Relaxed structures from a DFT study of the etch step (*Ge)SiH3 + H(g) → *Ge• + SiH4(g) (H• breaking the last Si-Ge back bond, from the Si side; once the site has reacted with 2 H2) on Si0.5Ge0.5(100)-(2×1), with one H on each dimer atom

They can include metastable forms and reference structures, such as a clean host or a free molecule. Learned potentials proposed many of the starting structures, and made any amorphous part.

A slab (Ge28H26Si28), relaxed in r2SCAN+rVV10 with the first 32 atoms held:
82
Lattice="11.0667 0 0 0 11.0667 0 0 0 22.5" pbc="T T F"
H 3.598 0.842 6.015
H 9.121 0.841 6.005
H 4.704 1.916 6.021
H 10.257 1.954 6.036
H 0.807 3.582 6.037
H 6.372 3.599 6.016
H 1.93 4.685 6.029
H 7.483 4.721 6.046
H 9.133 6.326 6.044
H 3.584 6.371 6
H 4.724 7.489 6.036
H 10.237 7.505 6.044
H 0.831 9.102 6.049
H 6.342 9.119 6.042
H 1.928 10.234 6.016
H 7.467 10.225 6.018
Ge 2.767 0 6.959
Ge 8.3 0 6.959
Si 0 2.767 6.959
Ge 5.533 2.767 6.959
Ge 2.767 5.533 6.959
Si 8.3 5.533 6.959
Si 0 8.3 6.959
Si 5.533 8.3 6.959
Si 1.383 1.383 8.343
Ge 6.917 1.383 8.343
Si 4.15 4.15 8.343
Ge 9.683 4.15 8.343
Si 1.383 6.917 8.343
Si 6.917 6.917 8.343
Ge 4.15 9.683 8.343
Ge 9.683 9.683 8.343
Si 2.725 2.807 9.673
Si 0.054 5.51 9.703
Ge 5.552 5.527 9.722
Ge 2.734 8.286 9.742
Si 8.255 8.306 9.689
Si 5.549 11.047 9.713
Ge 0.005 0.026 9.76
Ge 8.325 2.761 9.786
Ge 4.116 1.382 10.982
Ge 9.663 6.898 10.981
Si 1.371 4.125 11.135
Si 6.959 4.189 11.105
Si 1.367 9.674 11.1
Si 9.716 1.4 11.183
Ge 4.163 6.921 11.176
Ge 6.903 9.67 11.171
Ge 5.537 2.778 12.361
Si 8.323 5.585 12.421
Ge 11.004 8.283 12.428
Si 2.763 11.051 12.354
Si 0.028 2.737 12.546
Ge 8.349 0.027 12.599
Ge 2.755 5.507 12.582
Si 5.507 8.296 12.609
Si 1.455 1.286 13.812
Si 4.077 9.771 13.832
Ge 6.83 1.439 13.923
Ge 4.226 4.083 13.935
Ge 9.662 4.197 13.856
Si 6.951 6.871 13.852
Ge 1.317 6.96 13.933
Si 9.749 9.657 13.914
Si 4.992 0.458 15.097
Ge 3.259 2.181 15.128
Si 6.063 5.078 15.112
Ge 2.263 8.875 15.125
Si 0.507 10.597 15.072
Ge 7.778 3.321 15.157
Ge 8.215 8.377 15.221
Si 0.081 5.423 15.26
H 1.057 4.442 15.819
H 7.202 9.368 15.818
H 10.443 6.054 16.406
H 8.88 7.669 16.402
H 5.332 0.059 16.494
H 5.717 5.475 16.509
H 0.173 11.012 16.467
H 2.839 2.515 16.568
H 8.174 2.978 16.602
H 2.664 8.547 16.572

A slab (Ge28H28Si28), relaxed in r2SCAN+rVV10 with the first 32 atoms held:
84
Lattice="11.0667 0 0 0 11.0667 0 0 0 22.5" pbc="T T F"
H 3.598 0.842 6.015
H 9.121 0.841 6.005
H 4.704 1.916 6.021
H 10.257 1.954 6.036
H 0.807 3.582 6.037
H 6.372 3.599 6.016
H 1.93 4.685 6.029
H 7.483 4.721 6.046
H 9.133 6.326 6.044
H 3.584 6.371 6
H 4.724 7.489 6.036
H 10.237 7.505 6.044
H 0.831 9.102 6.049
H 6.342 9.119 6.042
H 1.928 10.234 6.016
H 7.467 10.225 6.018
Ge 2.767 0 6.959
Ge 8.3 0 6.959
Si 0 2.767 6.959
Ge 5.533 2.767 6.959
Ge 2.767 5.533 6.959
Si 8.3 5.533 6.959
Si 0 8.3 6.959
Si 5.533 8.3 6.959
Si 1.383 1.383 8.343
Ge 6.917 1.383 8.343
Si 4.15 4.15 8.343
Ge 9.683 4.15 8.343
Si 1.383 6.917 8.343
Si 6.917 6.917 8.343
Ge 4.15 9.683 8.343
Ge 9.683 9.683 8.343
Si 2.722 2.815 9.672
Si 0.053 5.513 9.704
Ge 5.537 5.533 9.702
Ge 2.732 8.287 9.747
Si 8.263 8.308 9.691
Si 5.551 11.047 9.711
Ge 0.011 0.011 9.778
Ge 8.331 2.751 9.784
Ge 4.107 1.38 10.971
Ge 9.662 6.892 10.991
Si 1.381 4.147 11.139
Si 6.918 4.171 11.056
Si 1.359 9.637 11.139
Si 9.731 1.406 11.197
Ge 4.175 6.931 11.172
Ge 6.916 9.678 11.168
Si 2.756 11.061 12.348
Ge 5.534 2.765 12.353
Si 8.248 5.575 12.35
Ge 11.001 8.224 12.503
Ge 8.366 0.023 12.61
Si 0.043 2.764 12.555
Ge 2.779 5.521 12.586
Si 5.517 8.313 12.604
Si 1.463 1.304 13.818
Ge 9.565 4.189 13.763
Si 6.946 6.868 13.834
Si 4.116 9.822 13.805
Ge 6.852 1.454 13.92
Ge 4.236 4.078 13.927
Si 9.754 9.651 13.943
Ge 1.415 6.966 14.019
H 10.318 5.245 14.586
Si 5.028 0.477 15.091
Ge 3.28 2.18 15.132
Si 6.054 5.087 15.109
Ge 2.327 8.952 15.103
Si 0.524 10.614 15.073
Ge 7.768 3.34 15.158
Ge 8.313 8.254 15.232
H 1.011 4.173 15.705
Si 1.095 5.63 15.978
H 7.372 9.122 16.079
H 9.123 7.388 16.202
H 5.366 0.048 16.479
H 5.698 5.492 16.5
H 0.201 11.026 16.471
H 2.874 2.514 16.575
H 8.21 2.995 16.588
H 2.728 8.641 16.555
H 2.365 5.865 16.726
H 11.026 6.052 16.836

A slab (Ge28H28Si28), relaxed in r2SCAN+rVV10 with the first 32 atoms held:
84
Lattice="11.0667 0 0 0 11.0667 0 0 0 22.5" pbc="T T F"
H 3.598 0.842 6.015
H 9.121 0.841 6.005
H 4.704 1.916 6.021
H 10.257 1.954 6.036
H 0.807 3.582 6.037
H 6.372 3.599 6.016
H 1.93 4.685 6.029
H 7.483 4.721 6.046
H 9.133 6.326 6.044
H 3.584 6.371 6
H 4.724 7.489 6.036
H 10.237 7.505 6.044
H 0.831 9.102 6.049
H 6.342 9.119 6.042
H 1.928 10.234 6.016
H 7.467 10.225 6.018
Ge 2.767 0 6.959
Ge 8.3 0 6.959
Si 0 2.767 6.959
Ge 5.533 2.767 6.959
Ge 2.767 5.533 6.959
Si 8.3 5.533 6.959
Si 0 8.3 6.959
Si 5.533 8.3 6.959
Si 1.383 1.383 8.343
Ge 6.917 1.383 8.343
Si 4.15 4.15 8.343
Ge 9.683 4.15 8.343
Si 1.383 6.917 8.343
Si 6.917 6.917 8.343
Ge 4.15 9.683 8.343
Ge 9.683 9.683 8.343
Ge 11.065 0.039 9.738
Si 2.717 2.812 9.672
Si 0.05 5.511 9.704
Ge 5.562 5.523 9.743
Ge 2.743 8.279 9.74
Si 8.255 8.298 9.69
Si 5.549 11.046 9.711
Ge 8.323 2.762 9.79
Ge 4.12 1.395 10.97
Ge 9.671 6.904 10.991
Si 1.348 4.115 11.138
Si 6.996 4.2 11.141
Si 1.385 9.714 11.053
Si 9.704 1.383 11.174
Ge 4.149 6.905 11.199
Ge 6.896 9.656 11.166
Si 2.777 11.059 12.343
Ge 5.528 2.792 12.354
Ge 11.013 8.36 12.357
Si 0.011 2.705 12.539
Si 8.379 5.593 12.487
Ge 8.333 0.015 12.596
Ge 2.716 5.486 12.604
Si 5.512 8.283 12.618
Si 1.459 1.279 13.801
Ge 1.324 7.071 13.849
Si 4.076 9.763 13.822
Ge 6.785 1.407 13.896
Ge 4.21 4.076 13.945
Ge 9.663 4.11 13.92
Si 6.963 6.87 13.877
Si 9.756 9.661 13.901
H 0.267 6.393 14.732
Si 4.98 0.432 15.092
Ge 3.259 2.162 15.134
Ge 7.71 3.265 15.131
Si 6.051 5.066 15.112
Ge 2.263 8.904 15.119
Si 0.503 10.61 15.069
Ge 8.344 8.272 15.237
H 1.398 4.543 15.622
Si 11.011 4.382 15.875
H 7.444 9.18 16.089
H 9.173 7.42 16.203
H 5.345 0.03 16.481
H 10.83 3.049 16.52
H 5.716 5.447 16.516
H 0.162 11.036 16.459
H 2.839 2.482 16.576
H 8.095 2.928 16.581
H 2.657 8.524 16.553
H 10.529 5.428 16.812

A slab (Ge28H28Si28), relaxed in r2SCAN+rVV10 with the first 32 atoms held:
84
Lattice="11.0667 0 0 0 11.0667 0 0 0 25" pbc="T T F"
H 3.598 0.842 6.015
H 9.121 0.841 6.005
H 4.704 1.916 6.021
H 10.257 1.954 6.036
H 0.807 3.582 6.037
H 6.372 3.599 6.016
H 1.93 4.685 6.029
H 7.483 4.721 6.046
H 9.133 6.326 6.044
H 3.584 6.371 6
H 4.724 7.489 6.036
H 10.237 7.505 6.044
H 0.831 9.102 6.049
H 6.342 9.119 6.042
H 1.928 10.234 6.016
H 7.467 10.225 6.018
Ge 2.767 0 6.959
Ge 8.3 0 6.959
Si 0 2.767 6.959
Ge 5.533 2.767 6.959
Ge 2.767 5.533 6.959
Si 8.3 5.533 6.959
Si 0 8.3 6.959
Si 5.533 8.3 6.959
Si 1.383 1.383 8.343
Ge 6.917 1.383 8.343
Si 4.15 4.15 8.343
Ge 9.683 4.15 8.343
Si 1.383 6.917 8.343
Si 6.917 6.917 8.343
Ge 4.15 9.683 8.343
Ge 9.683 9.683 8.343
Si 2.721 2.816 9.672
Si 0.053 5.513 9.704
Ge 5.537 5.532 9.701
Ge 2.732 8.286 9.747
Si 8.265 8.308 9.692
Si 5.55 11.048 9.711
Ge 0.011 0.012 9.778
Ge 8.33 2.751 9.783
Ge 4.107 1.381 10.971
Ge 9.662 6.891 10.991
Si 1.38 4.147 11.139
Si 6.918 4.17 11.057
Si 1.358 9.638 11.138
Si 9.731 1.407 11.197
Ge 4.177 6.932 11.171
Ge 6.917 9.678 11.167
Si 2.756 11.061 12.348
Ge 5.534 2.766 12.353
Si 8.249 5.574 12.35
Ge 11.002 8.224 12.503
Ge 8.367 0.023 12.61
Si 0.043 2.764 12.556
Ge 2.78 5.522 12.584
Si 5.52 8.313 12.603
Si 1.463 1.303 13.818
Ge 9.565 4.189 13.764
Si 6.948 6.869 13.835
Si 4.119 9.823 13.806
Ge 6.854 1.455 13.919
Ge 4.235 4.079 13.928
Si 9.756 9.649 13.944
Ge 1.416 6.967 14.019
H 10.317 5.248 14.586
Si 5.029 0.478 15.091
Ge 3.28 2.181 15.133
Si 6.055 5.088 15.109
Ge 2.329 8.953 15.103
Si 0.524 10.614 15.075
Ge 7.769 3.339 15.16
Ge 8.316 8.252 15.233
H 1.011 4.17 15.696
Si 1.099 5.626 15.974
H 7.376 9.121 16.083
H 9.13 7.386 16.201
H 5.367 0.049 16.48
H 5.7 5.491 16.501
H 0.198 11.027 16.472
H 2.876 2.513 16.577
H 8.208 2.995 16.591
H 2.728 8.64 16.554
H 2.375 5.855 16.713
H 11.037 6.048 16.841

A slab (Ge28H29Si28, net moment 1 μB), relaxed in r2SCAN+rVV10 with the first 32 atoms held:
85
Lattice="11.0667 0 0 0 11.0667 0 0 0 25" pbc="T T F"
H 3.598 0.842 6.015
H 9.121 0.841 6.005
H 4.704 1.916 6.021
H 10.257 1.954 6.036
H 0.807 3.582 6.037
H 6.372 3.599 6.016
H 1.93 4.685 6.029
H 7.483 4.721 6.046
H 9.133 6.326 6.044
H 3.584 6.371 6
H 4.724 7.489 6.036
H 10.237 7.505 6.044
H 0.831 9.102 6.049
H 6.342 9.119 6.042
H 1.928 10.234 6.016
H 7.467 10.225 6.018
Ge 2.767 0 6.959
Ge 8.3 0 6.959
Si 0 2.767 6.959
Ge 5.533 2.767 6.959
Ge 2.767 5.533 6.959
Si 8.3 5.533 6.959
Si 0 8.3 6.959
Si 5.533 8.3 6.959
Si 1.383 1.383 8.343
Ge 6.917 1.383 8.343
Si 4.15 4.15 8.343
Ge 9.683 4.15 8.343
Si 1.383 6.917 8.343
Si 6.917 6.917 8.343
Ge 4.15 9.683 8.343
Ge 9.683 9.683 8.343
Si 2.727 2.806 9.674
Si 0.054 5.51 9.704
Ge 5.542 5.529 9.72
Ge 2.738 8.283 9.745
Si 8.256 8.306 9.688
Si 5.55 11.046 9.714
Ge 0.003 0.032 9.76
Ge 8.328 2.755 9.786
Ge 4.119 1.381 10.985
Ge 9.667 6.903 10.979
Si 1.374 4.125 11.135
Si 6.947 4.183 11.084
Si 1.373 9.68 11.09
Si 9.718 1.4 11.196
Ge 4.155 6.919 11.196
Ge 6.904 9.669 11.171
Ge 5.542 2.777 12.362
Si 8.304 5.578 12.387
Ge 11.022 8.28 12.422
Si 2.764 11.05 12.357
Ge 8.351 0.018 12.609
Si 0.041 2.741 12.554
Ge 2.737 5.491 12.613
Si 5.513 8.297 12.62
Si 1.462 1.285 13.822
Ge 9.646 4.203 13.816
Si 6.962 6.862 13.845
Si 4.083 9.774 13.83
Ge 6.849 1.452 13.925
Ge 4.234 4.074 13.945
Si 9.761 9.647 13.91
Ge 1.302 6.962 13.957
H 10.539 5.175 14.634
Si 5.015 0.453 15.095
Ge 3.277 2.166 15.135
Si 6.069 5.08 15.115
Ge 2.261 8.886 15.136
Si 0.507 10.6 15.078
Ge 7.795 3.34 15.167
Ge 8.386 8.207 15.223
H 9.266 7.294 16.088
H 7.513 9.034 16.177
H 2.626 5.422 16.448
H 5.36 0.042 16.488
H 5.722 5.486 16.509
H 0.159 11.022 16.467
H 2.873 2.485 16.583
H 8.196 2.985 16.608
H 0.632 4.054 16.624
H 2.683 8.577 16.582
Si 1.443 5.104 17.286
H 0.623 6.327 17.467
H 1.9 4.61 18.608

A slab (Ge28H25Si27, net moment 1 μB), relaxed in r2SCAN+rVV10 with the first 32 atoms held:
80
Lattice="11.0667 0 0 0 11.0667 0 0 0 25" pbc="T T F"
H 3.598 0.842 6.015
H 9.121 0.841 6.005
H 4.704 1.916 6.021
H 10.257 1.954 6.036
H 0.807 3.582 6.037
H 6.372 3.599 6.016
H 1.93 4.685 6.029
H 7.483 4.721 6.046
H 9.133 6.326 6.044
H 3.584 6.371 6
H 4.724 7.489 6.036
H 10.237 7.505 6.044
H 0.831 9.102 6.049
H 6.342 9.119 6.042
H 1.928 10.234 6.016
H 7.467 10.225 6.018
Ge 2.767 0 6.959
Ge 8.3 0 6.959
Si 0 2.767 6.959
Ge 5.533 2.767 6.959
Ge 2.767 5.533 6.959
Si 8.3 5.533 6.959
Si 0 8.3 6.959
Si 5.533 8.3 6.959
Si 1.383 1.383 8.343
Ge 6.917 1.383 8.343
Si 4.15 4.15 8.343
Ge 9.683 4.15 8.343
Si 1.383 6.917 8.343
Si 6.917 6.917 8.343
Ge 4.15 9.683 8.343
Ge 9.683 9.683 8.343
Si 2.725 2.808 9.673
Si 0.053 5.51 9.703
Ge 5.545 5.529 9.722
Ge 2.737 8.282 9.744
Si 8.258 8.305 9.689
Si 5.549 11.046 9.713
Ge 0.001 0.032 9.76
Ge 8.326 2.756 9.785
Ge 4.118 1.383 10.982
Ge 9.669 6.902 10.981
Si 1.37 4.125 11.133
Si 6.953 4.184 11.091
Si 1.372 9.679 11.089
Si 9.714 1.4 11.194
Ge 4.157 6.923 11.194
Ge 6.904 9.668 11.17
Ge 5.541 2.777 12.36
Si 8.313 5.579 12.399
Ge 11.022 8.28 12.425
Si 2.765 11.051 12.353
Ge 8.348 0.018 12.609
Si 0.035 2.738 12.551
Ge 2.738 5.494 12.606
Si 5.514 8.3 12.62
Si 1.46 1.284 13.813
Ge 9.648 4.193 13.83
Si 6.963 6.866 13.849
Si 4.083 9.779 13.832
Ge 6.839 1.448 13.926
Ge 4.232 4.077 13.937
Si 9.759 9.646 13.911
Ge 1.314 6.966 13.957
H 10.547 5.13 14.681
Si 5 0.464 15.102
Ge 3.261 2.181 15.132
Si 6.066 5.079 15.111
Ge 2.261 8.893 15.139
Si 0.505 10.604 15.076
Ge 7.786 3.331 15.165
Ge 8.376 8.218 15.228
H 9.247 7.313 16.11
H 7.494 9.056 16.165
H 5.344 0.052 16.494
H 5.719 5.481 16.506
H 0.159 11.028 16.465
H 2.835 2.524 16.568
H 8.182 2.98 16.608
H 2.683 8.591 16.585
